Relaxed structures from a DFT study of the etch step (*N)2HfF2 + HF(g) → (*N)HfF3 + *NH (HF breaking the Hf-N back bond; once the site has reacted with 1 HF; Hf in place of the reacting Si atom; the site also has a dative bond to *NH; the site also has a dative bond to *NH2) on β-Si3N4(0001) with 6.0 NH2 and 6.0 NH per nm²

They can include metastable forms, forms that only their symmetry keeps from distorting, and reference structures, such as a clean host or a free molecule. Many lattices were held, and may come from another functional. Learned potentials proposed many of the starting structures, and made any amorphous part.

A slab (3 F, 45 H, 1 Hf, 68 N and 44 Si atoms), relaxed in r2SCAN+rVV10 with the first 60 atoms held:
161
Lattice="13.1581 0 0 -6.5791 11.3953 0 0 0 25" pbc="T T F"
H 10.907 0.976 6
H 6.859 1.361 6
H 1.971 1.461 6
H 4.328 4.775 6
H 0.28 5.159 6
H 8.55 5.26 6
H -2.251 8.573 6
H 6.859 8.958 6
H 1.971 9.058 6
H 4.546 1.866 6.36
H -0.657 2.727 6.36
H 9.269 3.005 6.359
H -2.033 5.664 6.36
H 5.922 6.525 6.36
H 2.689 6.803 6.359
H 4.546 9.463 6.36
H -0.657 10.323 6.36
H -3.89 10.602 6.359
N 8.772 0 7.197
Si 10.487 0.212 7.197
Si 7.731 1.379 7.197
Si 1.52 2.207 7.197
N -0.203 2.392 7.197
N 4.609 2.426 7.197
N 8.752 2.779 7.197
N 2.193 3.798 7.197
Si 3.908 4.011 7.197
Si 1.152 5.177 7.197
Si 8.099 6.006 7.197
N -1.97 6.225 7.197
N 6.376 6.191 7.197
N 2.173 6.577 7.197
N -4.386 7.597 7.197
Si -2.672 7.809 7.197
Si 7.731 8.975 7.197
Si 1.52 9.804 7.197
N -0.203 9.989 7.197
N 4.609 10.023 7.197
N -4.406 10.375 7.197
N 4.386 0 8.649
N 10.985 1.02 8.649
N 1.97 1.372 8.649
N 6.783 1.406 8.649
Si 5.059 1.591 8.649
Si -1.152 2.42 8.649
Si 9.251 3.586 8.649
N -2.193 3.799 8.649
N 4.406 4.818 8.649
N 0.203 5.205 8.649
N 8.549 5.171 8.649
Si -1.52 5.389 8.649
Si 5.427 6.218 8.649
Si 2.672 7.384 8.649
N 4.386 7.597 8.649
N -2.173 8.617 8.649
N 1.97 8.969 8.649
N 6.782 9.003 8.649
Si 5.059 9.188 8.649
Si -1.152 10.017 8.649
Si -3.908 11.183 8.649
N 8.779 0.006 10.134
Si 10.499 0.203 10.11
Si 7.738 1.393 10.102
Si 1.509 2.194 10.126
N -0.225 2.409 10.111
N 4.618 2.417 10.09
N 8.751 2.802 10.099
Si 3.911 4.001 10.111
Si 1.159 5.179 10.112
Si 8.074 6.004 10.099
N -1.942 6.226 10.091
N 6.351 6.184 10.097
N 2.175 6.589 10.096
N 8.768 7.583 10.126
Si -2.67 7.801 10.097
Si 7.739 8.97 10.097
Si 1.515 9.806 10.101
N -0.207 9.984 10.085
N 4.621 10.015 10.095
N -4.357 10.328 10.065
N 2.193 3.79 10.156
N 1.937 1.287 11.497
Si 5.075 1.584 11.54
Si -1.208 2.441 11.535
N -2.179 8.617 11.544
Si -1.145 9.998 11.542
Si -3.872 11.169 11.484
N 10.996 1.004 11.584
N 6.796 1.429 11.556
Si 9.222 3.63 11.554
N 10.936 3.832 11.614
N 4.386 4.8 11.577
N 0.225 5.179 11.582
N 8.516 5.201 11.564
Si -1.499 5.405 11.553
Si 5.403 6.203 11.561
Si 2.671 7.401 11.554
N 4.39 7.604 11.633
N 1.953 8.973 11.555
N 6.813 9.065 11.561
Si 5.086 9.188 11.553
N -2.166 11.384 11.611
N 4.502 2.433 12.895
N 8.742 2.74 12.935
N -2.05 6.275 12.915
N 6.426 6.275 12.925
N 2.194 6.516 12.934
N -0.158 10 12.932
N 4.573 10.048 12.932
Si 10.449 0.194 13.038
Si 7.715 1.373 13.021
Si 8.116 6.082 13.007
Si -2.68 7.858 13.016
Si 7.725 9.056 13.041
Si 1.534 9.797 13.022
N -4.412 10.479 12.984
N -0.325 2.497 13.058
Si 3.889 4.024 13.066
Si 1.166 5.157 13.062
N 8.747 0.002 13.16
N -4.388 7.68 13.164
N 2.189 3.793 13.412
Hf 1.715 1.67 13.516
H -0.378 3.451 13.453
H -2.458 5.644 13.606
H 2.947 6.497 13.624
H 6.064 6.937 13.611
H -3.635 10.359 13.644
H -0.528 10.651 13.624
H 4.442 1.854 13.729
H -0.964 2.011 13.711
H 9.439 2.817 13.671
H 4.248 9.412 13.659
N 6.736 1.326 14.436
N 4.466 4.887 14.43
N 0.07 5.146 14.389
N 8.674 5.248 14.418
H -0.615 5.887 14.437
N -2.241 8.753 14.417
N 2.097 8.982 14.428
N 10.922 0.975 14.505
H 5.445 5.124 14.486
N 6.742 8.968 14.452
H 8.284 4.33 14.585
H 1.791 8.037 14.607
H -1.267 8.937 14.605
H 6.155 2.11 14.699
H 6.22 9.809 14.665
F 0.508 0.717 14.767
F 3.109 1.272 14.849
H 11.801 0.718 14.946
H 2.195 3.89 15.024
H 10.198 1.129 15.191
H 7.138 0.885 15.252
H 4.057 4.666 15.329
H 0.464 4.918 15.295
H 8.654 5.801 15.266
H -2.754 8.539 15.261
H 7.281 8.705 15.269
H 2.141 9.531 15.276
F 2.147 3.971 16.011

A slab (3 F, 45 H, 1 Hf, 68 N and 44 Si atoms), relaxed in r2SCAN+rVV10 with the first 60 atoms held:
161
Lattice="13.1581 0 0 -6.5791 11.3953 0 0 0 25" pbc="T T F"
H 10.907 0.976 6
H 6.859 1.361 6
H 1.971 1.461 6
H 4.328 4.775 6
H 0.28 5.159 6
H 8.55 5.26 6
H -2.251 8.573 6
H 6.859 8.958 6
H 1.971 9.058 6
H 4.546 1.866 6.36
H -0.657 2.727 6.36
H 9.269 3.005 6.359
H -2.033 5.664 6.36
H 5.922 6.525 6.36
H 2.689 6.803 6.359
H 4.546 9.463 6.36
H -0.657 10.323 6.36
H -3.89 10.602 6.359
N 8.772 0 7.197
Si 10.487 0.212 7.197
Si 7.731 1.379 7.197
Si 1.52 2.207 7.197
N -0.203 2.392 7.197
N 4.609 2.426 7.197
N 8.752 2.779 7.197
N 2.193 3.798 7.197
Si 3.908 4.011 7.197
Si 1.152 5.177 7.197
Si 8.099 6.006 7.197
N -1.97 6.225 7.197
N 6.376 6.191 7.197
N 2.173 6.577 7.197
N -4.386 7.597 7.197
Si -2.672 7.809 7.197
Si 7.731 8.975 7.197
Si 1.52 9.804 7.197
N -0.203 9.989 7.197
N 4.609 10.023 7.197
N -4.406 10.375 7.197
N 4.386 0 8.649
N 10.985 1.02 8.649
N 1.97 1.372 8.649
N 6.783 1.406 8.649
Si 5.059 1.591 8.649
Si -1.152 2.42 8.649
Si 9.251 3.586 8.649
N -2.193 3.799 8.649
N 4.406 4.818 8.649
N 0.203 5.205 8.649
N 8.549 5.171 8.649
Si -1.52 5.389 8.649
Si 5.427 6.218 8.649
Si 2.672 7.384 8.649
N 4.386 7.597 8.649
N -2.173 8.617 8.649
N 1.97 8.969 8.649
N 6.782 9.003 8.649
Si 5.059 9.188 8.649
Si -1.152 10.017 8.649
Si -3.908 11.183 8.649
N 8.779 0.006 10.133
Si 10.499 0.203 10.11
Si 7.738 1.393 10.102
Si 1.51 2.194 10.125
N -0.225 2.409 10.11
N 4.618 2.417 10.09
N 8.751 2.802 10.098
Si 3.911 4.001 10.111
Si 1.159 5.179 10.112
Si 8.074 6.004 10.099
N -1.943 6.226 10.091
N 6.351 6.185 10.098
N 2.175 6.588 10.096
N 8.768 7.584 10.126
Si -2.67 7.801 10.097
Si 7.739 8.97 10.097
Si 1.515 9.806 10.101
N -0.206 9.984 10.085
N 4.622 10.015 10.095
N -4.357 10.327 10.064
N 2.193 3.79 10.157
N 1.937 1.286 11.496
Si 5.074 1.584 11.539
Si -1.207 2.441 11.534
N -2.178 8.616 11.545
Si -1.144 9.997 11.542
Si -3.871 11.168 11.483
N 10.995 1.004 11.583
N 6.795 1.43 11.555
Si 9.222 3.63 11.553
N 10.936 3.832 11.614
N 4.387 4.8 11.577
N 0.225 5.18 11.582
N 8.516 5.201 11.564
Si -1.499 5.405 11.553
Si 5.403 6.204 11.562
Si 2.672 7.402 11.554
N 4.39 7.605 11.635
N 1.953 8.973 11.555
N 6.813 9.065 11.562
Si 5.087 9.19 11.555
N -2.165 11.383 11.61
N 4.5 2.432 12.895
N 8.741 2.74 12.934
N -2.048 6.274 12.916
N 6.427 6.275 12.926
N 2.195 6.515 12.934
N -0.158 9.999 12.933
N 4.574 10.051 12.934
Si 10.448 0.197 13.039
Si 7.714 1.373 13.021
Si 8.117 6.081 13.008
Si -2.679 7.857 13.017
Si 7.726 9.055 13.042
Si 1.534 9.797 13.022
N -4.409 10.478 12.983
N -0.324 2.497 13.056
Si 3.889 4.023 13.065
Si 1.166 5.157 13.061
N 8.746 0.003 13.158
N -4.387 7.679 13.164
N 2.189 3.792 13.41
Hf 1.714 1.668 13.515
H -0.377 3.451 13.45
H -2.454 5.644 13.608
H 2.946 6.497 13.625
H 6.067 6.941 13.61
H -3.633 10.359 13.644
H -0.528 10.65 13.624
H 4.442 1.852 13.729
H -0.964 2.01 13.708
H 9.432 2.825 13.672
H 4.246 9.415 13.659
N 6.737 1.328 14.437
N 4.465 4.886 14.43
N 0.073 5.143 14.391
N 8.674 5.243 14.417
H -0.61 5.884 14.446
N -2.241 8.753 14.418
N 2.1 8.983 14.427
N 10.92 0.982 14.503
H 5.443 5.129 14.482
N 6.742 8.968 14.452
H 8.277 4.327 14.582
H 1.794 8.037 14.608
H -1.268 8.939 14.608
H 6.155 2.11 14.7
H 6.219 9.809 14.662
F 0.505 0.712 14.762
F 3.107 1.27 14.849
H 11.793 0.723 14.956
H 2.195 3.881 15.012
H 10.196 1.182 15.178
H 7.135 0.883 15.251
H 4.061 4.66 15.33
H 0.47 4.907 15.293
H 8.648 5.795 15.266
H -2.757 8.542 15.261
H 7.282 8.71 15.271
H 2.151 9.531 15.275
F 2.142 3.947 16.003

A slab (3 F, 45 H, 1 Hf, 68 N and 44 Si atoms), relaxed in r2SCAN+rVV10 with the first 60 atoms held:
161
Lattice="13.1581 0 0 -6.5791 11.3953 0 0 0 25" pbc="T T F"
H 10.907 0.976 6
H 6.859 1.361 6
H 1.971 1.461 6
H 4.328 4.775 6
H 0.28 5.159 6
H 8.55 5.26 6
H -2.251 8.573 6
H 6.859 8.958 6
H 1.971 9.058 6
H 4.546 1.866 6.36
H -0.657 2.727 6.36
H 9.269 3.005 6.359
H -2.033 5.664 6.36
H 5.922 6.525 6.36
H 2.689 6.803 6.359
H 4.546 9.463 6.36
H -0.657 10.323 6.36
H -3.89 10.602 6.359
N 8.772 0 7.197
Si 10.487 0.212 7.197
Si 7.731 1.379 7.197
Si 1.52 2.207 7.197
N -0.203 2.392 7.197
N 4.609 2.426 7.197
N 8.752 2.779 7.197
N 2.193 3.798 7.197
Si 3.908 4.011 7.197
Si 1.152 5.177 7.197
Si 8.099 6.006 7.197
N -1.97 6.225 7.197
N 6.376 6.191 7.197
N 2.173 6.577 7.197
N -4.386 7.597 7.197
Si -2.672 7.809 7.197
Si 7.731 8.975 7.197
Si 1.52 9.804 7.197
N -0.203 9.989 7.197
N 4.609 10.023 7.197
N -4.406 10.375 7.197
N 4.386 0 8.649
N 10.985 1.02 8.649
N 1.97 1.372 8.649
N 6.783 1.406 8.649
Si 5.059 1.591 8.649
Si -1.152 2.42 8.649
Si 9.251 3.586 8.649
N -2.193 3.799 8.649
N 4.406 4.818 8.649
N 0.203 5.205 8.649
N 8.549 5.171 8.649
Si -1.52 5.389 8.649
Si 5.427 6.218 8.649
Si 2.672 7.384 8.649
N 4.386 7.597 8.649
N -2.173 8.617 8.649
N 1.97 8.969 8.649
N 6.782 9.003 8.649
Si 5.059 9.188 8.649
Si -1.152 10.017 8.649
Si -3.908 11.183 8.649
N 8.774 0.015 10.14
Si 10.499 0.207 10.112
Si 7.731 1.401 10.109
Si 1.514 2.193 10.123
N -0.221 2.41 10.105
N 4.61 2.412 10.092
N 8.75 2.805 10.102
N 2.193 3.792 10.142
Si 3.91 4.001 10.108
Si 1.16 5.181 10.112
Si 8.076 6.003 10.1
N -1.951 6.221 10.092
N 6.353 6.186 10.098
N 2.179 6.591 10.098
N 8.769 7.582 10.128
Si -2.671 7.797 10.096
Si 7.739 8.968 10.096
Si 1.519 9.811 10.099
N -0.203 9.981 10.083
N 4.621 10.016 10.095
N -4.355 10.321 10.06
N 1.945 1.277 11.483
Si 5.05 1.566 11.538
Si -1.193 2.44 11.532
N -2.169 8.6 11.548
Si -1.141 9.983 11.538
Si -3.875 11.16 11.482
N 11 1.007 11.585
N 6.78 1.45 11.57
Si 9.231 3.632 11.555
N 10.946 3.829 11.623
N 4.406 4.789 11.575
N 0.223 5.202 11.578
N 8.52 5.201 11.567
Si -1.496 5.407 11.556
Si 5.409 6.2 11.563
Si 2.674 7.41 11.554
N 4.395 7.603 11.635
N 1.961 8.984 11.554
N 6.818 9.066 11.565
Si 5.09 9.189 11.554
N -2.164 11.361 11.597
N 4.37 2.362 12.9
N 8.747 2.748 12.941
N -2.027 6.268 12.933
N 6.426 6.267 12.934
N 2.183 6.55 12.944
N -0.151 10.001 12.928
N 4.571 10.049 12.93
Si 10.459 0.2 13.041
Si 7.719 1.383 13.024
N -0.267 2.494 13.026
Si 8.118 6.076 13.013
Si -2.672 7.845 13.021
Si 7.737 9.054 13.042
Si 1.542 9.805 13.023
N -4.378 10.457 12.984
Si 3.865 4.023 13.05
Si 1.172 5.175 13.053
N 8.75 0.013 13.169
N -4.381 7.673 13.17
N 2.18 3.82 13.283
H -0.35 3.435 13.443
Hf 1.822 1.779 13.492
H -2.423 5.637 13.63
H 2.935 6.519 13.632
H 6.068 6.935 13.617
H -3.585 10.306 13.616
H -0.549 10.617 13.633
H -0.85 1.966 13.688
H 9.462 2.801 13.662
H 4.247 9.414 13.658
H 4.644 1.908 13.766
N 6.728 1.378 14.441
N 4.45 4.824 14.441
N 0.128 5.111 14.424
N 8.679 5.246 14.425
N -2.229 8.752 14.419
N 2.101 9.002 14.437
N 6.746 8.974 14.45
N 10.95 0.971 14.505
H 5.416 5.101 14.522
H 8.308 4.319 14.584
H -0.539 5.851 14.583
H 1.804 8.055 14.625
H -1.25 8.898 14.616
H 6.21 9.811 14.644
F 0.612 0.821 14.762
H 6.307 2.239 14.767
H 11.843 0.736 14.932
F 3.072 1.572 15.098
H 7.077 0.849 15.228
H 10.242 1.136 15.205
H 4.013 4.572 15.321
H 0.584 4.811 15.278
H 8.633 5.795 15.274
H -2.749 8.539 15.26
H 7.284 8.735 15.275
H 2.172 9.557 15.278
H 2.895 2.679 16.113
F 2.781 3.474 16.641
